Relaxed structures: Pnma Sr3GeO(100) on P4mm BaTiO3(110)

1 cell of Sr3GeO(100) on 3 of BaTiO3(110), with [001] along [1-11]; the film is strained by −1.8% and −3.4% in the plane and +1.7% along its normal. The learned potential PET-MAD placed the film on the substrate, for up to three pairs of terminations. DFT then relaxed up to 6 Å on each side of the interface, with the rest of the substrate held and the rest of the film rigid, and the same atoms of each slab alone.

The interface (21 Ba, 14 Ge, 77 O, 42 Sr and 21 Ti atoms), relaxed in r2SCAN+rVV10:
175
Lattice="4.0379 5.6231 0 -8.0758 5.6231 0 0 0 60.48" pbc="T T F"
O -6.103 7.019 7.692
O -2.065 7.019 7.692
O 1.973 7.019 7.692
Ba -4.04 5.618 8.713
Ba -0.002 5.618 8.713
Ba -4.04 11.241 8.713
O -4.111 2.929 8.875
O -0.074 2.929 8.875
O -4.111 8.552 8.875
Ti -1.979 2.592 8.956
Ti -6.017 8.215 8.956
Ti -1.979 8.215 8.956
O -6.12 4.353 10.199
O -2.082 4.353 10.199
O 1.956 4.353 10.199
O -2.053 1.456 10.363
O -6.091 7.079 10.363
O -2.053 7.079 10.363
Ba 0.016 2.79 11.712
Ti -5.972 5.542 11.669
Ti -1.935 5.542 11.669
Ti 2.103 5.542 11.669
O -4.129 5.612 11.667
O -0.091 5.612 11.667
O 3.947 5.612 11.667
Ba -4.022 8.413 11.712
Ba 0.016 8.413 11.712
O -2.063 4.217 13.095
O 1.974 4.217 13.095
O -6.101 7.029 13.095
O -2.063 7.029 13.095
O 1.974 7.029 13.095
O -2.063 9.841 13.095
Ti -1.951 2.812 14.501
O -0.085 2.812 14.501
Ba -8.063 5.623 14.501
Ba -4.025 5.623 14.501
Ba 0.013 5.623 14.501
Ti -5.989 8.435 14.501
O -4.123 8.435 14.501
Ti -1.951 8.435 14.501
O -0.085 8.435 14.501
O -2.063 4.217 15.906
O 1.974 4.217 15.906
O -6.101 7.029 15.906
O -2.063 7.029 15.906
O 1.974 7.029 15.906
O -2.063 9.841 15.906
Ba -4.025 2.812 17.312
Ba 0.013 2.812 17.312
Ti -5.989 5.623 17.312
O -4.123 5.623 17.312
Ti -1.951 5.623 17.312
O -0.085 5.623 17.312
Ti 2.087 5.623 17.312
O 3.953 5.623 17.312
Ba -4.025 8.435 17.312
O -2.063 4.217 18.718
O 1.974 4.217 18.718
O -6.101 7.029 18.718
O -2.063 7.029 18.718
O 1.974 7.029 18.718
O -2.063 9.841 18.718
Ti -1.951 2.812 20.124
O -0.085 2.812 20.124
Ba -8.063 5.623 20.124
Ba -4.025 5.623 20.124
Ba 0.013 5.623 20.124
Ti -5.989 8.435 20.124
O -4.123 8.435 20.124
Ti -1.951 8.435 20.124
O -0.085 8.435 20.124
O -2.034 4.219 21.578
O 1.99 4.217 21.627
O -6.083 7.015 21.576
O -2.038 7.03 21.562
O 1.999 7.04 21.632
O -2.035 9.819 21.605
Ti -2.04 5.643 22.847
Ba -4.041 2.828 22.93
Ba -0.015 2.813 22.924
Ti -6.062 5.597 22.9
Ba -4.071 8.448 22.89
O -4.035 5.629 22.985
O -0.012 5.641 23.006
Ti 1.984 5.629 22.955
O 4.025 5.608 23.016
O -1.999 4.308 24.435
O -6.063 7.042 24.364
O -2.023 7.041 24.357
O -6.016 4.335 24.537
O -2.024 1.409 24.578
O 1.97 4.3 24.567
Ti -2.088 2.999 25.685
Ti -6.124 8.299 25.659
Ti -2.123 8.316 25.652
O -4.026 8.501 25.694
Ba -4.017 11.178 25.665
O -4 2.927 25.816
Ba -4.037 5.737 25.784
Ba -0.064 5.68 25.759
O 0.02 2.779 25.856
O -1.898 7.336 27.145
O -6.003 7.291 27.183
O -1.931 3.844 27.34
Sr -4.355 3.327 28.348
Sr -0.202 1.946 28.394
Sr -1.081 5.059 29.396
Sr -4.926 7.432 29.365
O 0.825 3.281 29.956
O -3.122 6.005 30.078
Ge -2.871 10.425 30.108
Ge 1.084 7.358 30.357
Sr 2.213 4.651 31.363
Sr -2.194 7.58 31.628
Sr -3.901 4.625 31.834
Sr -0.069 2.125 31.906
Sr 0.762 7.125 33.527
Ge -5.107 7.432 33.494
Sr -2.941 10.477 33.528
O 2.953 5.992 33.589
O -1.103 8.784 33.607
Ge -1.162 4.562 33.802
Sr 2.071 4.288 35.173
Sr -2.443 7.428 35.172
Sr -0.425 1.805 35.529
Sr -3.989 4.288 35.529
Ge -3.151 10.186 37.003
Sr -0.868 4.908 37.097
O 0.926 3.191 37.16
O -3.111 5.999 37.16
Sr -5.356 7.095 37.225
Ge 0.964 7.44 37.313
Sr 2.272 4.576 38.789
Sr -2.24 7.713 38.794
Sr -0.22 2.091 39.147
Sr -3.779 4.573 39.152
Ge -5.091 7.44 40.622
Sr 0.7 7.095 40.719
Sr -6.924 4.908 40.843
O 2.946 6 40.78
O -1.093 8.814 40.781
Ge -1.128 4.562 40.934
Sr 2.071 4.288 42.413
Sr -2.443 7.428 42.412
Sr -0.425 1.805 42.769
Sr -3.989 4.288 42.769
Ge -3.151 10.186 44.243
Sr -0.868 4.908 44.337
O 0.926 3.191 44.401
O -3.111 5.999 44.4
Sr -5.356 7.095 44.465
Ge 0.964 7.44 44.553
Sr 2.272 4.576 46.029
Sr -2.24 7.713 46.035
Sr -0.22 2.091 46.387
Sr -3.779 4.573 46.392
Ge -5.111 7.415 47.78
Sr -6.941 4.897 48.034
O 2.956 5.997 48.011
Sr 0.724 7.13 48.049
O -1.103 8.83 48.008
Ge -1.163 4.515 48.204
Sr 1.992 4.24 49.561
Sr -2.455 7.352 49.563
Sr -0.331 1.729 50.083
Sr -4.106 4.378 50.075
Ge -3.176 10.157 51.344
Ge 0.814 7.283 51.457
O 1.085 3.303 51.669
Sr -1.099 4.587 51.707
O -3.054 6.191 51.67
Sr -5.363 7.088 52.019
Sr 2.292 5.029 52.935
Sr -1.827 7.897 52.936

The strained slab of Pnma Sr3GeO(100) alone (14 Ge, 14 O and 42 Sr atoms), relaxed in r2SCAN+rVV10:
70
Lattice="4.0379 5.6231 0 -8.0758 5.6231 0 0 0 38.4" pbc="T T F"
Sr -0.64 1.187 7.029
Sr -4.615 3.953 7.029
Sr -1.088 4.74 8.075
O 0.559 2.904 8.331
O -3.393 5.654 8.331
Sr -5.324 7.269 8.313
Ge -3.212 10.192 8.532
Ge 0.796 7.333 8.614
Sr 1.949 4.488 9.912
Sr -2.329 7.452 9.921
Sr -0.344 1.954 10.406
Sr -4.008 4.494 10.406
Ge -5.271 7.333 11.76
Sr -3.126 10.335 11.947
O 2.72 5.843 11.973
Sr 0.518 6.97 11.969
O -1.3 8.639 11.977
Ge -1.322 4.435 12.132
Sr 1.865 4.14 13.593
Sr -2.649 7.28 13.592
Sr -0.63 1.656 13.949
Sr -4.194 4.14 13.949
Ge -3.356 10.038 15.423
Sr -1.073 4.76 15.517
O 0.721 3.042 15.58
O -3.317 5.85 15.58
Sr -5.562 6.947 15.646
Ge 0.758 7.292 15.733
Sr 2.067 4.428 17.209
Sr -2.445 7.565 17.214
Sr -0.426 1.942 17.567
Sr -3.984 4.425 17.572
Ge -5.297 7.292 19.042
Sr 0.495 6.947 19.139
O 2.74 5.851 19.2
O -1.299 8.665 19.201
Sr -3.091 10.383 19.263
Ge -1.333 4.413 19.354
Sr 1.865 4.14 20.834
Sr -2.649 7.28 20.832
Sr -0.63 1.656 21.189
Sr -4.194 4.14 21.189
Ge -3.356 10.038 22.663
O 0.721 3.042 22.82
Sr -1.073 4.76 22.757
O -3.317 5.85 22.82
Sr -5.562 6.947 22.886
Ge 0.758 7.292 22.973
Sr 2.067 4.428 24.449
Sr -2.445 7.565 24.454
Sr -0.426 1.942 24.807
Sr -3.984 4.425 24.812
Ge -5.316 7.267 26.2
O 2.751 5.849 26.431
O -1.309 8.682 26.428
Sr 0.519 6.981 26.469
Sr -3.108 10.372 26.453
Ge -1.368 4.366 26.624
Sr 1.786 4.091 27.981
Sr -2.661 7.203 27.983
Sr -0.536 1.581 28.503
Sr -4.311 4.229 28.495
Ge -3.381 10.008 29.764
Ge 0.608 7.135 29.877
O 0.879 3.154 30.089
Sr -1.304 4.439 30.127
O -3.26 6.042 30.09
Sr -5.568 6.939 30.439
Sr 2.087 4.88 31.355
Sr -2.033 7.749 31.356

The interface (21 Ba, 14 Ge, 77 O, 42 Sr and 21 Ti atoms), relaxed in r2SCAN+rVV10:
175
Lattice="4.0379 5.6231 0 -8.0758 5.6231 0 0 0 60.48" pbc="T T F"
O -6.103 7.019 7.469
O -2.065 7.019 7.469
O 1.973 7.019 7.469
Ba -4.04 5.618 8.49
Ba -0.002 5.618 8.49
Ba -4.04 11.241 8.49
Ti -1.979 2.592 8.733
O -4.111 2.929 8.652
O -0.074 2.929 8.652
Ti -6.017 8.215 8.733
Ti -1.979 8.215 8.733
O -4.111 8.552 8.652
O -6.12 4.353 9.975
O -2.082 4.353 9.975
O 1.956 4.353 9.975
O -2.053 1.456 10.139
O -6.091 7.079 10.139
O -2.053 7.079 10.139
Ti -5.972 5.542 11.445
Ti -1.935 5.542 11.445
Ti 2.103 5.542 11.445
O -4.129 5.612 11.443
O -0.091 5.612 11.443
O 3.947 5.612 11.443
Ba 0.016 2.79 11.489
Ba -4.022 8.413 11.489
Ba 0.016 8.413 11.489
O -2.063 4.217 12.871
O 1.974 4.217 12.871
O -6.101 7.029 12.871
O -2.063 7.029 12.871
O 1.974 7.029 12.871
O -2.063 9.841 12.871
Ti -1.951 2.812 14.277
O -0.085 2.812 14.277
Ba -8.063 5.623 14.277
Ba -4.025 5.623 14.277
Ba 0.013 5.623 14.277
Ti -5.989 8.435 14.277
O -4.123 8.435 14.277
Ti -1.951 8.435 14.277
O -0.085 8.435 14.277
O -2.063 4.217 15.683
O 1.974 4.217 15.683
O -6.101 7.029 15.683
O -2.063 7.029 15.683
O 1.974 7.029 15.683
O -2.063 9.841 15.683
Ba -4.025 2.812 17.088
Ba 0.013 2.812 17.088
Ti -5.989 5.623 17.088
O -4.123 5.623 17.088
Ti -1.951 5.623 17.088
O -0.085 5.623 17.088
Ti 2.087 5.623 17.088
O 3.953 5.623 17.088
Ba -4.025 8.435 17.088
O -2.063 4.217 18.494
O 1.974 4.217 18.494
O -6.101 7.029 18.494
O -2.063 7.029 18.494
O 1.974 7.029 18.494
O -2.063 9.841 18.494
Ti -1.951 2.812 19.9
O -0.085 2.812 19.9
Ba -8.063 5.623 19.9
Ba -4.025 5.623 19.9
Ba 0.013 5.623 19.9
Ti -5.989 8.435 19.9
O -4.123 8.435 19.9
Ti -1.951 8.435 19.9
O -0.085 8.435 19.9
O -2.068 7.046 21.323
O 1.977 7.02 21.335
O -6.089 4.243 21.379
O -2.049 4.215 21.364
O 1.99 4.22 21.392
O -6.121 7.051 21.374
Ba -4.043 2.85 22.675
Ba -0.013 2.847 22.736
Ti -6.022 5.617 22.693
Ti -1.986 5.582 22.7
Ti 2.029 5.645 22.677
Ba -4.039 8.462 22.657
O -0.061 5.63 22.765
O 3.949 5.645 22.804
O -4.127 5.68 22.768
O -2.096 1.522 24.067
O -2.022 7.122 24.069
O -2.143 4.397 24.223
O -6.12 7.095 24.247
O -6.099 4.369 24.267
O 1.925 4.388 24.374
Ti -2.005 8.34 25.372
Ba 0.002 0.075 25.547
Ti -2.096 2.66 25.484
Ti -5.94 8.442 25.452
O -4.066 8.591 25.485
O -4.143 3.022 25.64
Ba -4.029 5.702 25.598
Ba -0.066 5.668 25.625
O -0.265 3.03 25.695
O 1.946 7.001 26.743
O -2.108 7.198 26.797
O -6.192 7.76 27.098
Sr -0.378 2.155 28.364
Sr -1.494 8.621 28.625
Sr -5.115 8.218 29.248
O 0.752 3.826 29.915
Sr -1.294 5.303 29.924
O -3.021 7.032 30
Ge -7.206 5.341 30.097
Ge -3.035 2.72 30.343
Sr 1.897 5.466 31.369
Sr -4.356 5.597 31.656
Sr 0.132 2.579 31.896
Sr -2.196 8.185 31.864
Sr -3.003 2.838 33.522
Ge -1.125 5.421 33.463
O -1.154 1.161 33.597
O -5.225 4.029 33.622
Sr -7.406 5.193 33.579
Ge -5.208 8.168 33.746
Sr 1.537 5.444 35.18
Sr -2.025 7.927 35.182
Sr -0.009 2.304 35.537
Sr -4.52 5.444 35.538
Ge -3.208 2.579 37.012
Sr -4.963 8.547 37.106
O 0.869 4.014 37.169
Sr -1.376 5.111 37.234
O -3.169 6.83 37.169
Ge -7.17 5.456 37.322
Sr 1.74 5.729 38.803
Sr -1.823 8.215 38.797
Sr 0.202 2.589 39.161
Sr -4.316 5.73 39.156
Ge -1.111 5.456 40.631
Sr -3.395 10.734 40.728
O -1.151 1.206 40.789
O -5.188 4.015 40.788
Sr -2.944 2.924 40.851
Ge -5.223 8.2 40.943
Sr 1.537 5.444 42.421
Sr -2.025 7.927 42.422
Sr -0.009 2.304 42.777
Sr -4.52 5.444 42.778
Ge -3.208 2.579 44.252
Sr -4.963 8.547 44.346
O 0.869 4.014 44.409
O -3.169 6.83 44.409
Sr -1.376 5.111 44.474
Ge -7.17 5.456 44.562
Sr 1.74 5.729 46.043
Sr -1.823 8.215 46.037
Sr 0.202 2.589 46.401
Sr -4.316 5.73 46.396
Ge -1.145 5.489 47.887
O -1.132 1.231 48.013
O -5.188 3.996 48.004
Sr -3.385 10.745 48.002
Sr -2.96 2.874 48.071
Ge -5.242 8.208 48.153
Sr 1.618 5.387 49.594
Sr -4.36 5.542 49.761
Sr -2.038 8.064 49.847
Sr -0.021 2.429 50.09
Ge -3.164 2.579 51.371
Ge -7.223 5.32 51.426
O 1.063 4.275 51.724
O -3.406 6.446 51.794
Sr -1.232 5.284 51.936
Sr -5.049 8.316 51.882
Sr -4.687 4.7 53.007
Sr 2.284 6.021 52.952

The strained slab of Pnma Sr3GeO(100) alone (14 Ge, 14 O and 42 Sr atoms), relaxed in r2SCAN+rVV10:
70
Lattice="4.0379 5.6231 0 -8.0758 5.6231 0 0 0 38.4" pbc="T T F"
Sr -0.616 2.02 7.029
Sr -1.74 8.923 6.969
Sr -1.368 5.346 8.194
O -3.019 7.195 8.223
Sr -5.197 8.348 8.166
O 0.594 3.759 8.302
Ge -3.236 2.697 8.566
Ge -7.284 5.443 8.613
Sr 1.684 5.571 9.895
Sr -4.382 5.564 10.137
Sr -2.103 8.117 10.236
Sr 0.004 2.642 10.394
Ge -1.195 5.437 11.813
Sr -3.459 10.789 11.929
O -1.264 1.164 11.985
Sr -3.058 2.882 11.986
O -5.276 4.032 11.993
Ge -5.278 8.165 12.021
Sr 1.449 5.439 13.592
Sr -2.113 7.922 13.593
Sr -0.097 2.299 13.949
Sr -4.609 5.438 13.949
Ge -3.297 2.574 15.423
Sr -5.052 8.542 15.517
O 0.781 4.009 15.58
Sr -1.465 5.106 15.645
O -3.258 6.824 15.58
Ge -7.258 5.45 15.733
Sr 1.652 5.724 17.214
Sr -1.912 8.21 17.209
Sr 0.113 2.584 17.572
Sr -4.404 5.724 17.567
Ge -1.2 5.45 19.042
Sr -3.484 10.729 19.139
O -1.239 1.201 19.201
O -5.277 4.01 19.2
Sr -3.032 2.919 19.263
Ge -5.312 8.195 19.354
Sr 1.449 5.439 20.832
Sr -2.113 7.922 20.833
Sr -0.097 2.299 21.189
Sr -4.609 5.438 21.189
Ge -3.297 2.574 22.663
O 0.781 4.009 22.82
O -3.258 6.824 22.82
Sr -5.052 8.542 22.757
Sr -1.465 5.106 22.885
Ge -7.258 5.45 22.973
Sr -1.912 8.21 24.449
Sr 1.652 5.724 24.454
Sr 0.113 2.584 24.812
Sr -4.404 5.724 24.807
Ge -1.234 5.484 26.298
O -1.22 1.226 26.424
O -5.277 3.991 26.415
Sr -3.474 10.74 26.414
Sr -3.049 2.869 26.483
Ge -5.33 8.203 26.564
Sr 1.53 5.382 28.005
Sr -4.449 5.537 28.172
Sr -2.127 8.058 28.259
Sr -0.109 2.424 28.501
Ge -3.253 2.574 29.782
Ge -7.311 5.315 29.837
O 0.974 4.27 30.135
O -3.495 6.441 30.205
Sr -1.321 5.279 30.347
Sr -5.138 8.311 30.293
Sr -4.775 4.694 31.419
Sr 2.196 6.016 31.363
